Relaxed surfaces of Lu2SiO5 (P21/c)

Miller indices refer to the conventional cell with roughly a = 9.0 Å, b = 6.7 Å, c = 6.6 Å, beta = 104.2°. A slab's termination, or an adsorbate's site, needn't be the most stable one. Unless it was free, the lattice is the bulk crystal's, which may come from another functional.

A (100) slab (16 Lu, 40 O and 8 Si atoms), relaxed in r2SCAN+rVV10:
64
Lattice="6.6435 0 0 0 6.5727 0 0 0 30.9867" pbc="T T F"
O 1.982 2.628 7.725
O 1.339 5.914 7.725
O 3.861 0.51 7.771
O 6.104 3.796 7.771
Lu 4.092 2.659 8.044
Lu 5.873 5.945 8.044
Si 0.584 2.803 8.441
Si 2.738 6.089 8.441
O 6.222 1.487 8.59
O 3.744 4.774 8.59
O 4.097 2.612 10.144
O 0.836 3.066 10.092
O 5.868 5.899 10.144
O 2.486 6.353 10.092
Lu 5.855 1.517 10.822
Lu 4.111 4.803 10.822
Lu 2.507 1.847 11.37
Lu 0.815 5.133 11.37
O 0.799 0.718 12.049
O 2.523 4.004 12.049
O 4.303 0.363 12.113
O 5.662 3.649 12.113
O 2.916 1.837 13.62
O 0.406 5.124 13.62
Si 3.964 0.557 13.72
Si 6.002 3.843 13.72
Lu 0.934 0.597 14.244
Lu 2.387 3.884 14.244
O 0.413 2.74 14.265
O 2.909 6.026 14.265
O 5.284 0.747 14.613
O 4.682 4.034 14.613
O 1.36 1.213 16.374
O 1.962 4.5 16.374
Lu 5.709 1.363 16.743
O 3.735 2.507 16.722
Lu 4.256 4.65 16.743
O 6.231 5.794 16.722
Si 2.68 1.404 17.267
Si 0.642 4.69 17.267
O 3.728 0.123 17.366
O 6.238 3.41 17.366
O 5.845 1.243 18.938
O 2.341 1.598 18.874
O 4.12 4.53 18.938
O 0.981 4.884 18.874
Lu 4.136 0.114 19.617
Lu 5.829 3.4 19.617
Lu 0.789 0.444 20.165
Lu 2.533 3.731 20.165
O 0.775 2.635 20.843
O 2.546 5.921 20.843
O 4.158 2.181 20.895
O 5.807 5.467 20.895
O 0.422 0.473 22.396
O 2.9 3.76 22.396
Si 3.906 2.445 22.545
Si 6.059 5.731 22.545
Lu 0.771 2.589 22.942
Lu 2.551 5.875 22.942
O 2.782 1.451 23.215
O 0.54 4.737 23.215
O 5.304 2.619 23.261
O 4.661 5.906 23.261

A (10-2) slab (32 Lu, 80 O and 16 Si atoms), relaxed in r2SCAN+rVV10:
128
Lattice="6.6435 0 0 0 17.7326 0 0 0 28.4225" pbc="T T F"
O 3.777 5.381 7.525
O 6.188 14.247 7.525
Si 2.646 5.89 8.536
O 2.256 7.507 8.482
Si 0.676 14.756 8.536
O 1.066 16.373 8.482
O 1.282 4.98 8.706
Lu 5.576 5.464 8.713
O 5.753 7.602 8.712
O 2.039 13.847 8.706
Lu 4.389 14.33 8.713
O 4.212 16.468 8.712
O 2.885 2.071 8.834
O 0.437 10.938 8.834
Lu 0.722 8.806 9.326
Lu 2.6 17.672 9.326
O 5.385 3.254 9.464
O 4.58 12.12 9.464
Lu 4.017 8.277 9.707
Lu 5.948 17.144 9.707
Lu 1.057 3.078 9.925
O 3.662 6.028 9.902
Lu 2.265 11.944 9.925
O 6.303 14.895 9.902
Si 4.022 2.492 9.958
Si 5.943 11.359 9.958
O 0.791 0.918 10.195
O 2.531 9.784 10.195
O 4.376 1.001 10.623
O 5.589 9.867 10.623
O 6.234 5.591 10.852
O 3.731 14.458 10.852
O 3.045 3.348 10.979
O 0.277 12.215 10.979
O 0.922 7.925 11.458
O 2.4 16.791 11.458
Si 0.606 6.338 11.877
O 4.062 7.961 11.853
Si 2.716 15.205 11.877
O 5.903 16.828 11.853
O 0.477 2.789 12.036
Lu 4.237 5.772 11.985
O 2.845 11.655 12.036
Lu 5.729 14.638 11.985
O 1.937 5.517 12.214
O 1.384 14.384 12.214
Lu 0.802 0.528 12.382
Lu 2.519 9.394 12.382
Lu 4.151 0.016 12.8
Lu 5.814 8.883 12.8
O 4.697 3.815 12.979
O 5.268 12.681 12.979
O 6.207 6.629 13.12
O 3.759 15.495 13.12
Lu 2.416 3.526 13.176
Lu 0.906 12.392 13.176
Si 6.049 3.024 13.289
Si 3.916 11.89 13.289
O 2.532 1.339 13.386
O 0.79 10.205 13.386
O 5.741 1.444 13.702
O 4.224 10.31 13.702
O 3.744 6.084 14.122
O 6.222 14.951 14.122
O 0.422 3.765 14.301
O 2.9 12.631 14.301
O 2.419 8.405 14.72
O 0.902 17.271 14.72
O 5.854 8.51 15.037
O 4.111 17.377 15.037
Si 2.727 6.825 15.134
Si 0.595 15.691 15.134
Lu 5.738 6.323 15.246
Lu 4.227 15.19 15.246
O 2.885 3.22 15.302
O 0.437 12.086 15.302
O 1.375 6.034 15.444
O 1.946 14.901 15.444
Lu 2.492 0.966 15.622
Lu 0.829 9.833 15.622
Lu 5.841 0.455 16.041
Lu 4.124 9.321 16.041
O 5.259 4.332 16.209
O 4.706 13.198 16.209
Lu 0.915 4.077 16.437
O 3.799 7.06 16.386
Lu 2.407 12.943 16.437
O 6.167 15.927 16.386
Si 3.928 3.511 16.545
Si 6.037 12.377 16.545
O 0.74 1.888 16.569
O 2.582 10.754 16.569
O 4.244 1.924 16.965
O 5.721 10.79 16.965
O 6.367 6.501 17.444
O 3.599 15.367 17.444
O 2.912 4.258 17.57
O 0.409 13.124 17.57
O 1.054 8.848 17.8
O 2.268 17.715 17.8
O 5.853 0.065 18.228
O 4.112 8.931 18.228
O 0.341 3.821 18.521
Lu 4.379 6.771 18.497
Si 0.7 7.357 18.464
O 2.981 12.687 18.521
Lu 5.587 15.637 18.497
Si 2.622 16.223 18.464
Lu 0.695 1.572 18.715
Lu 2.627 10.438 18.715
O 2.063 6.595 18.959
O 1.258 15.461 18.959
Lu 4.043 1.043 19.097
Lu 5.922 9.909 19.097
O 6.207 7.778 19.588
O 3.759 16.644 19.588
O 2.431 2.247 19.71
Lu 2.255 4.385 19.709
O 4.604 4.869 19.717
O 0.891 11.113 19.71
Lu 1.067 13.252 19.709
O 5.361 13.735 19.717
O 5.578 2.342 19.941
Si 5.967 3.959 19.886
O 4.388 11.208 19.941
Si 3.998 12.826 19.886
O 0.456 4.468 20.897
O 2.866 13.334 20.897

A (10-1) slab (16 Lu, 40 O and 8 Si atoms), relaxed in r2SCAN+rVV10:
64
Lattice="6.6435 0 0 0 9.9058 0 0 0 26.6085" pbc="T T F"
O 0.613 2.723 7.69
O 4.667 3.842 8.011
O 3.636 6.772 8.429
O 2.415 9.343 8.445
Lu 2.585 4.038 8.476
Si 6.11 3.478 8.624
O 5.835 9.445 8.648
Lu 0.829 0.89 8.878
Si 2.67 7.858 9.141
O 0.402 4.69 9.229
Lu 4.151 0.589 9.412
O 2.623 2.129 9.429
Lu 5.61 7.443 9.403
O 1.272 7.217 9.654
O 5.811 2.283 9.783
O 3.751 8.426 10.311
O 2.89 4.498 10.52
O 5.285 5.817 10.992
O 0.984 0.799 11.208
Lu 0.899 5.612 11.246
O 6.233 8.347 11.375
O 4.117 0.99 11.548
Lu 2.544 2.491 11.618
Si 3.953 5.174 11.603
Lu 5.87 2.135 12.147
Si 0.628 9.354 12.11
O 0.8 3.615 12.228
O 2.901 6.193 12.283
Lu 4.272 8.882 12.4
O 4.266 3.829 12.536
O 1.969 8.698 12.676
O 6.24 0.119 13.211
O 0.404 6.002 13.398
O 4.675 7.328 13.933
O 2.377 2.291 14.072
Lu 2.372 7.144 14.209
O 3.743 9.833 14.325
O 5.843 2.505 14.38
Lu 0.773 3.985 14.462
Si 6.016 6.672 14.499
Si 2.69 0.946 15.005
Lu 4.099 3.63 14.991
O 2.527 5.131 15.061
O 0.41 7.679 15.234
Lu 5.744 0.509 15.363
O 5.659 5.322 15.4
O 1.359 0.303 15.616
O 3.753 1.622 16.088
O 2.892 7.6 16.298
O 0.833 3.837 16.826
O 5.371 8.809 16.955
O 4.02 3.991 17.179
Lu 2.492 5.532 17.196
Lu 1.034 8.583 17.205
O 6.242 1.431 17.379
Si 3.973 8.168 17.467
Lu 5.814 5.231 17.731
Si 0.533 2.643 17.985
O 0.809 6.581 17.96
Lu 4.059 2.083 18.133
O 4.229 6.683 18.163
O 3.008 9.254 18.18
O 1.976 2.278 18.598
O 6.03 3.398 18.919

A (20-1) slab (24 Lu, 60 O and 12 Si atoms), relaxed in r2SCAN+rVV10:
96
Lattice="6.6435 0 0 0 14.211 0 0 0 29.7437" pbc="T T F"
O 5.424 6.298 7.701
O 2.842 5.067 7.904
Lu 0.904 6.467 8.154
Si 3.98 6.183 8.42
O 2.954 7.481 8.487
O 0.543 7.921 9.672
O 4.759 9.303 9.694
Lu 2.634 3.904 9.763
O 0.808 5.226 9.764
O 1.025 2.416 9.912
O 4.252 2.554 10.043
O 4.292 5.565 9.96
Lu 2.664 9.101 10.018
Lu 5.912 3.84 10.358
Si 6.141 9.017 10.407
O 0.579 10.235 10.565
O 6.562 0.01 10.962
Si 0.796 1.353 11.155
Lu 4.462 1.05 11.593
Lu 0.843 6.548 11.585
O 2.613 7.762 11.634
O 5.865 8.147 11.832
O 3.015 10.35 11.767
O 5.143 12.044 11.775
O 2.195 1.025 11.898
O 2.439 4.83 11.867
Lu 0.585 11.995 11.915
O 6.317 2.305 11.983
O 5.937 5.106 12.118
Lu 4.209 6.452 12.2
Si 3.841 11.545 12.513
O 2.686 12.676 12.672
O 3.863 2.782 12.917
Si 2.793 3.962 13.233
Lu 2.512 9.118 13.537
O 0.74 10.433 13.618
O 4.601 0.238 13.681
Lu 5.771 3.623 13.697
O 1.019 7.346 13.809
O 0.352 13.082 13.842
Lu 2.33 0.185 14.012
O 1.456 3.545 14.001
O 3.808 5.031 13.977
O 4.142 7.73 14.024
O 4.215 10.763 13.952
Lu 5.831 9.069 14.226
Si 5.939 14.146 14.522
O 0.301 1.201 14.67
O 6.343 5.28 15.074
Si 0.705 6.547 15.222
Lu 0.813 11.624 15.518
O 5.188 2.936 15.743
Lu 4.314 6.296 15.732
O 2.501 12.963 15.719
O 2.835 1.45 15.767
O 2.428 9.929 15.792
O 6.292 7.611 15.901
O 5.624 13.346 15.935
Lu 0.873 2.859 16.047
O 2.043 6.243 16.063
O 5.903 10.26 16.126
Lu 4.131 11.574 16.207
Si 3.85 2.519 16.51
O 2.78 3.699 16.827
O 3.958 8.016 17.072
Si 2.803 9.147 17.231
Lu 2.435 0.029 17.544
O 0.706 1.375 17.625
O 0.327 4.176 17.76
O 4.448 5.456 17.846
Lu 6.058 8.698 17.829
O 4.205 1.652 17.877
O 0.779 12.545 17.912
O 1.501 8.648 17.968
O 3.629 10.342 17.977
O 4.031 12.93 18.11
Lu 2.182 5.431 18.151
Lu 5.801 14.145 18.158
Si 5.848 5.128 18.589
O 0.082 6.472 18.781
O 6.064 10.458 19.179
Si 0.502 11.676 19.336
Lu 0.731 2.641 19.386
O 2.392 3.927 19.7
Lu 3.979 11.591 19.725
O 2.351 0.916 19.784
O 5.619 4.065 19.832
O 5.836 1.255 19.98
Lu 4.01 2.577 19.98
O 1.884 11.389 20.049
O 6.101 12.771 20.072
Si 2.663 0.298 21.324
O 3.689 13.211 21.257
Lu 5.739 0.014 21.59
O 3.801 1.414 21.84
O 1.22 0.183 22.043

A (100) slab (24 Lu, 60 O and 12 Si atoms), relaxed in r2SCAN+rVV10 with the first 36 atoms held:
96
Lattice="6.6435 0 0 0 6.5727 0 0 0 39.7533" pbc="T T F"
O 5.283 0.73 14.6
O 4.682 4.016 14.6
O 1.36 1.231 16.387
O 1.962 4.517 16.387
Lu 5.709 1.395 16.723
O 3.731 2.535 16.694
Lu 4.256 4.682 16.723
O 6.234 5.822 16.694
Si 2.687 1.434 17.261
Si 0.634 4.72 17.261
O 3.732 0.153 17.352
O 6.233 3.439 17.352
O 5.844 1.27 18.914
O 2.368 1.635 18.875
O 4.121 4.556 18.914
O 0.954 4.921 18.875
Lu 4.121 0.131 19.602
Lu 5.845 3.418 19.602
Lu 0.799 0.504 20.151
Lu 2.523 3.79 20.151
O 0.799 2.652 20.84
O 2.523 5.938 20.84
O 4.276 2.287 20.879
O 5.69 5.573 20.879
O 0.41 0.482 22.402
O 2.912 3.769 22.402
Si 3.956 2.488 22.493
Si 6.009 5.774 22.493
Lu 0.934 2.526 23.031
Lu 2.387 5.813 23.031
O 2.913 1.386 23.059
O 0.409 4.673 23.059
O 5.283 2.691 23.367
O 4.682 5.977 23.367
O 1.36 3.192 25.153
O 1.962 6.478 25.153
O 1.982 2.598 7.73
O 1.34 5.885 7.73
O 3.861 0.481 7.78
O 6.104 3.767 7.78
Lu 4.093 2.629 8.053
Lu 5.873 5.915 8.053
Si 0.585 2.772 8.448
Si 2.736 6.059 8.448
O 6.222 1.458 8.599
O 3.743 4.744 8.599
O 0.841 3.036 10.098
O 2.481 6.322 10.098
O 4.096 2.583 10.153
O 5.869 5.869 10.153
Lu 5.854 1.488 10.831
Lu 4.112 4.774 10.831
Lu 2.503 1.82 11.376
Lu 0.819 5.106 11.376
O 4.292 0.33 12.113
O 0.796 0.69 12.062
O 5.673 3.616 12.113
O 2.526 3.976 12.062
O 2.909 1.807 13.625
O 0.413 5.093 13.625
Si 3.959 0.529 13.721
Si 6.006 3.815 13.721
Lu 0.933 0.566 14.26
O 0.41 2.713 14.283
Lu 2.389 3.852 14.26
O 2.912 5.999 14.283
Lu 4.255 0.069 25.494
O 6.234 1.209 25.47
Lu 5.71 3.356 25.494
O 3.731 4.495 25.47
Si 0.637 0.107 26.033
Si 2.684 3.393 26.033
O 3.734 2.115 26.128
O 6.231 5.401 26.128
O 0.971 0.306 27.64
O 2.351 3.592 27.64
O 5.848 3.232 27.692
O 4.118 6.518 27.692
Lu 4.141 2.102 28.377
Lu 5.825 5.388 28.377
Lu 0.79 2.434 28.922
Lu 2.532 5.72 28.922
O 2.547 1.339 29.601
O 0.774 4.625 29.601
O 5.803 0.886 29.655
O 4.163 4.172 29.655
O 0.421 2.464 31.154
O 2.9 5.75 31.154
Si 6.058 1.149 31.305
Si 3.907 4.436 31.305
Lu 2.551 1.293 31.7
Lu 0.771 4.579 31.7
O 0.54 0.155 31.973
O 4.661 1.323 32.024
O 2.782 3.441 31.973
O 5.304 4.609 32.024

A (011) slab (24 Lu, 60 O and 12 Si atoms), relaxed in r2SCAN+rVV10:
96
Lattice="8.9832 0 0 -1.4346 9.2347 0 0 0 28.6416" pbc="T T F"
O 1.157 4.08 7.729
O 8.552 0.2 8.238
Lu 0.583 2.093 8.225
Lu 5.067 8.578 8.165
O 5.347 3.613 8.286
O 2.971 8.314 8.345
Lu 3.306 4.198 8.404
O 5.291 6.416 8.448
O 2.746 1.968 8.544
O 6.111 1.197 9.116
Lu 0.055 5.393 9.085
Si 6.3 2.797 9.243
O 7.91 3.273 9.155
O 2.246 5.888 9.263
O 0.431 7.649 9.252
Si 2.066 7.546 9.395
Si 5.644 6.454 10.025
Si 2.701 1.981 10.19
O 5.494 8.109 10.277
Lu -1.277 8.773 10.261
O 1.057 1.733 10.386
O 3.097 3.546 10.446
O 7.261 6.346 10.371
O 6.128 2.914 10.883
O 4.757 5.533 10.989
O 2.502 7.648 10.966
O 3.572 0.983 11.076
O 0.433 4.889 11.109
Lu 5.815 0.546 11.284
Lu 8.312 3.041 11.539
Lu 2.55 5.432 11.547
O 7.911 0.911 11.779
O -0.326 8.359 12.204
Lu -0.784 6.257 12.509
Lu 5.067 3.836 12.55
Lu 1.79 8.682 12.78
O 7.176 4.392 12.911
O 2.851 3.687 13.039
O 4.027 8.279 12.991
O 5.273 1.659 13.113
O 1.387 6.351 13.159
Lu -0.046 0.438 13.6
O 0.331 2.859 13.608
O 4.509 5.691 13.646
O 2.138 1.095 13.742
O 6.521 7.561 13.714
Si 4.901 7.251 13.838
Si 1.946 2.729 13.943
Si 5.602 1.727 14.699
Si 1.213 6.439 14.803
O 5.411 3.36 14.899
O -0.407 6.129 14.927
O 7.218 1.596 15.033
Lu 7.595 4.017 15.042
O 1.605 7.999 14.996
O 2.276 2.797 15.528
O 4.726 7.339 15.482
O 4.697 0.768 15.603
O 0.373 0.063 15.73
O 2.087 5.411 15.651
Lu 4.324 5.008 15.862
Lu 2.482 0.619 16.092
Lu 6.898 7.433 16.133
O 6.44 5.331 16.438
O -0.363 3.544 16.862
Lu 8.22 1.414 17.103
Lu 3.564 8.258 17.094
Lu 1.733 3.91 17.357
O 5.681 8.8 17.533
O 3.976 3.473 17.566
O 3.612 6.042 17.675
O 1.357 8.156 17.652
O 1.421 1.541 17.759
O 4.452 0.909 18.195
O 6.491 2.722 18.255
O 7.837 7.344 18.27
Lu 7.391 4.917 18.381
O 0.62 5.581 18.364
Si 4.847 2.474 18.452
Si 0.47 7.236 18.616
Si 4.048 6.144 19.247
Si 1.248 1.658 19.399
O 5.683 6.041 19.39
O 3.868 7.802 19.379
O 8.622 1.182 19.487
O 1.438 3.259 19.526
Lu 6.059 8.297 19.556
O 4.803 2.487 20.097
Lu 4.243 0.258 20.238
O 0.823 7.274 20.194
O 3.143 5.376 20.296
O 2.201 0.842 20.355
Lu 6.966 2.363 20.417
O 7.98 4.255 20.404
Lu 1.047 5.112 20.476
O 6.391 0.375 20.912

A (110) slab (16 Lu, 40 O and 8 Si atoms), relaxed in r2SCAN+rVV10 with the first 28 atoms held:
64
Lattice="6.5727 0 0 1.9608 10.9995 0 0 0 27.8774" pbc="T T F"
O 2.712 2.289 11.691
Lu 3.79 9.695 11.762
O 5.094 1.765 12.087
Lu 4.682 5.915 12.451
O 6.725 6.733 12.49
O 0.691 0.285 12.72
O 1.635 8.771 12.657
Si 3.814 2.468 12.864
O 0.73 3.603 12.915
O 2.535 6.21 12.887
Lu 7.076 10.736 13.136
O 4.016 3.966 13.394
Si 1.434 7.291 13.377
O 4.921 9.625 13.784
O 3.612 1.375 14.094
Si 7.1 3.708 14.501
O 4.517 7.033 14.483
Lu 1.457 0.264 14.741
O 5.998 4.79 14.99
O 7.804 7.396 14.963
Si 4.72 8.532 15.013
O 6.899 2.229 15.221
O 7.842 10.715 15.157
O 1.808 4.267 15.388
Lu 3.852 5.084 15.426
O 3.439 9.235 15.791
Lu 4.743 1.305 16.115
O 5.822 8.71 16.187
O 3.168 9.514 8.119
O 4.624 5.789 8.677
O 4.242 3.025 9.17
Lu 3.362 7.457 9.197
Si 2.578 10.503 9.238
O 6.002 0.627 9.399
Si 4.726 4.487 9.643
O 1.504 6.758 9.926
O 1.835 0.345 10.05
Lu 3.955 1.167 10.078
O 2.17 9.339 10.341
O 6.189 4.285 10.478
O 3.64 4.952 10.837
Lu 6.854 8.267 10.846
O 4.605 7.769 10.985
Lu 0.562 1.937 11.307
Lu 1.526 5.115 11.26
O 5.97 10.237 11.319
O 2.564 0.762 16.558
Lu 7.008 5.885 16.617
Lu 7.972 9.062 16.571
O 3.929 3.231 16.892
Lu 1.679 2.733 17.031
O 4.894 6.048 17.041
O 2.344 6.714 17.4
O 6.364 1.66 17.536
Lu 4.578 9.832 17.799
O 6.699 10.655 17.827
O 7.029 4.242 17.951
Si 3.808 6.513 18.235
O 2.531 10.372 18.479
Si 5.955 0.497 18.639
Lu 5.171 3.543 18.68
O 4.292 7.975 18.707
O 3.909 5.211 19.2
O 5.366 1.486 19.758

A (20-1) slab (40 Lu, 100 O and 20 Si atoms), relaxed in r2SCAN+rVV10:
160
Lattice="6.6435 0 0 0 14.211 0 0 0 37.853" pbc="T T F"
O 5.409 6.282 7.712
O 2.829 5.056 7.919
Lu 0.89 6.455 8.162
Si 3.964 6.176 8.429
O 2.937 7.474 8.483
O 0.524 7.91 9.676
O 4.741 9.296 9.695
Lu 2.619 3.899 9.782
O 0.801 5.23 9.785
O 1.003 2.423 9.911
O 4.273 5.573 9.976
Lu 2.643 9.099 10.009
O 4.244 2.563 10.065
Lu 5.904 3.845 10.379
Si 6.13 9.022 10.398
O 0.575 10.235 10.526
O 6.547 0.02 10.963
Si 0.785 1.36 11.158
Lu 4.46 1.059 11.607
Lu 0.828 6.552 11.6
O 2.597 7.771 11.641
O 2.964 10.388 11.737
O 5.861 8.168 11.836
O 5.183 11.969 11.781
O 2.191 1.05 11.892
O 2.422 4.813 11.891
Lu 0.624 11.993 11.894
O 6.318 2.314 12.002
O 5.929 5.11 12.134
Lu 4.191 6.44 12.199
Si 3.84 11.548 12.489
O 2.738 12.732 12.625
O 3.858 2.766 12.967
Si 2.785 3.95 13.263
Lu 2.5 9.132 13.52
O 0.745 10.458 13.596
O 4.649 0.258 13.691
Lu 5.795 3.62 13.741
O 0.991 7.395 13.837
O 0.388 13.104 13.802
O 4.15 10.749 13.934
Lu 2.372 0.216 14.013
O 3.805 5.029 13.977
O 4.135 7.742 14.005
O 1.456 3.55 14.056
Lu 5.83 9.081 14.163
Si 5.988 14.152 14.522
O 0.373 1.183 14.711
O 6.296 5.334 15.047
Si 0.671 6.577 15.246
Lu 0.795 11.677 15.497
Lu 4.298 6.295 15.688
O 2.517 12.991 15.683
O 2.914 1.438 15.807
O 5.292 2.884 15.779
O 2.312 9.967 15.848
O 6.254 7.652 15.928
O 5.682 13.327 15.922
O 5.842 10.319 16.032
Lu 0.96 2.793 16.135
O 2.002 6.209 16.059
Lu 4.107 11.622 16.191
Si 3.953 2.489 16.56
O 2.913 3.702 16.818
O 3.746 7.96 17.013
Si 2.672 9.152 17.247
Lu 2.522 0.026 17.564
O 0.803 1.346 17.746
Lu 5.715 8.87 17.692
O 4.694 5.486 17.757
O 4.267 1.64 17.941
O 0.417 4.025 17.867
O 3.71 10.233 17.949
O 0.961 12.57 17.881
Lu 2.403 5.392 18.137
O 1.362 8.756 18.082
O 4.114 12.881 18.072
Lu 5.838 14.199 18.231
Si 6.013 5.091 18.58
O 0.42 6.3 18.816
O 6.223 10.527 19.037
Si 0.63 11.737 19.273
Lu 0.805 2.629 19.622
Lu 4.241 11.435 19.716
O 2.53 3.946 19.781
O 5.281 8.071 19.771
O 2.377 0.977 19.912
O 2.934 6.594 19.904
O 5.682 4.258 19.972
O 6.227 12.802 19.986
O 5.841 1.27 20.107
O 1.95 11.342 20.096
Lu 0.929 7.957 20.161
Lu 4.121 2.591 20.289
Si 3.971 7.675 20.606
O 2.897 8.867 20.84
O 3.73 13.126 21.035
Si 2.691 0.127 21.293
Lu 2.536 5.205 21.662
Lu 5.684 14.034 21.718
O 0.801 6.508 21.821
O 4.641 10.619 21.794
O 0.961 3.501 21.931
O 0.389 9.175 21.925
O 3.729 1.178 22.046
O 4.332 6.861 22.005
O 1.351 13.943 22.074
O 4.127 3.836 22.17
Lu 2.346 10.532 22.165
Lu 5.848 5.151 22.356
Si 5.972 10.251 22.607
O 0.347 11.493 22.806
O 6.271 1.433 23.142
Si 0.656 2.675 23.331
Lu 0.813 7.746 23.69
Lu 4.272 2.401 23.84
O 2.509 9.085 23.848
O 5.188 13.278 23.797
O 2.493 6.078 23.919
O 2.839 11.799 23.876
O 5.653 9.432 24.016
O 6.255 3.724 24.051
Lu 0.849 13.207 24.113
O 1.995 2.358 24.162
O 5.899 6.369 24.257
Lu 4.143 7.695 24.333
Si 3.859 12.877 24.59
O 2.785 14.062 24.886
O 3.905 4.096 25.228
Si 2.804 5.28 25.364
Lu 2.452 10.387 25.654
O 0.714 11.717 25.719
O 0.326 0.303 25.851
O 4.453 1.566 25.961
Lu 6.019 4.835 25.959
O 0.782 8.66 26.017
O 4.222 12.014 25.962
O 1.46 4.859 26.072
O 3.679 6.44 26.116
Lu 2.184 1.557 26.246
O 4.046 9.057 26.212
Lu 5.816 10.276 26.253
Si 5.858 1.256 26.695
O 0.097 2.596 26.891
O 6.068 6.593 27.327
Si 0.513 7.806 27.455
Lu 0.74 12.982 27.474
O 2.399 0.053 27.788
Lu 4 7.729 27.844
O 5.641 0.194 27.942
O 2.37 11.255 27.877
O 5.843 11.597 28.068
Lu 4.025 12.928 28.071
O 1.903 7.532 28.158
O 6.119 8.917 28.177
O 3.706 9.353 29.37
Si 2.679 10.651 29.424
Lu 5.754 10.373 29.691
O 3.815 11.772 29.934
O 1.234 10.545 30.141

A (001) slab (16 Lu, 40 O and 8 Si atoms), relaxed in r2SCAN+rVV10 with the first 32 atoms held:
64
Lattice="6.6435 0 0 0 8.9832 0 0 0 30.5793" pbc="T T F"
Lu 5.709 5.782 11.946
O 1.36 5.418 12.033
Si 2.687 6.315 12.026
O 2.368 7.934 12.182
O 5.844 7.893 12.547
O 2.913 2.98 13.338
O 3.732 6.124 13.296
Lu 0.799 8.933 13.564
Lu 4.121 8.316 13.808
O 6.234 5.286 14.034
O 0.41 2.142 14.076
O 2.523 0.373 14.825
O 5.69 0.332 15.19
O 1.962 4.701 15.24
Lu 4.256 5.065 15.153
Si 0.634 5.598 15.233
Si 6.009 1.951 15.346
O 4.682 2.848 15.339
Lu 2.387 2.484 15.426
O 0.954 7.217 15.389
O 4.121 7.175 15.754
O 0.409 2.263 16.545
O 6.233 5.407 16.503
Lu 2.523 8.216 16.771
Lu 5.845 7.599 17.015
O 3.731 4.568 17.241
O 2.912 1.424 17.283
O 0.799 8.639 18.032
O 4.276 8.598 18.397
O 5.283 2.131 18.546
Si 3.956 1.233 18.553
Lu 0.934 1.767 18.633
O 5.934 7.05 7.656
O 1.97 6.644 8.462
Si 0.503 7.256 8.695
Lu 4.09 6.805 8.776
O 0.782 8.845 9.224
O 4.078 8.743 9.486
O 6.267 6.785 10.093
Lu 2.425 0.575 10.459
Lu 5.805 8.957 10.691
O 3.736 6.047 10.811
O 2.804 2.725 10.856
O 0.713 1.131 11.706
O 5.295 3.544 11.919
O 4.282 1.04 12.119
Si 3.926 2.645 12.07
Lu 1 3.183 12.265
Lu 5.643 4.366 18.314
Si 2.718 4.904 18.509
O 2.361 6.509 18.46
O 1.349 4.004 18.661
O 5.93 6.418 18.874
O 3.84 4.824 19.723
O 2.907 1.501 19.768
Lu 0.838 7.575 19.889
Lu 4.218 6.974 20.121
O 0.376 0.764 20.487
O 2.565 7.788 21.093
O 5.861 7.687 21.355
Lu 2.554 0.744 21.803
Si 6.141 0.292 21.884
O 4.674 0.904 22.118
O 0.709 0.498 22.924
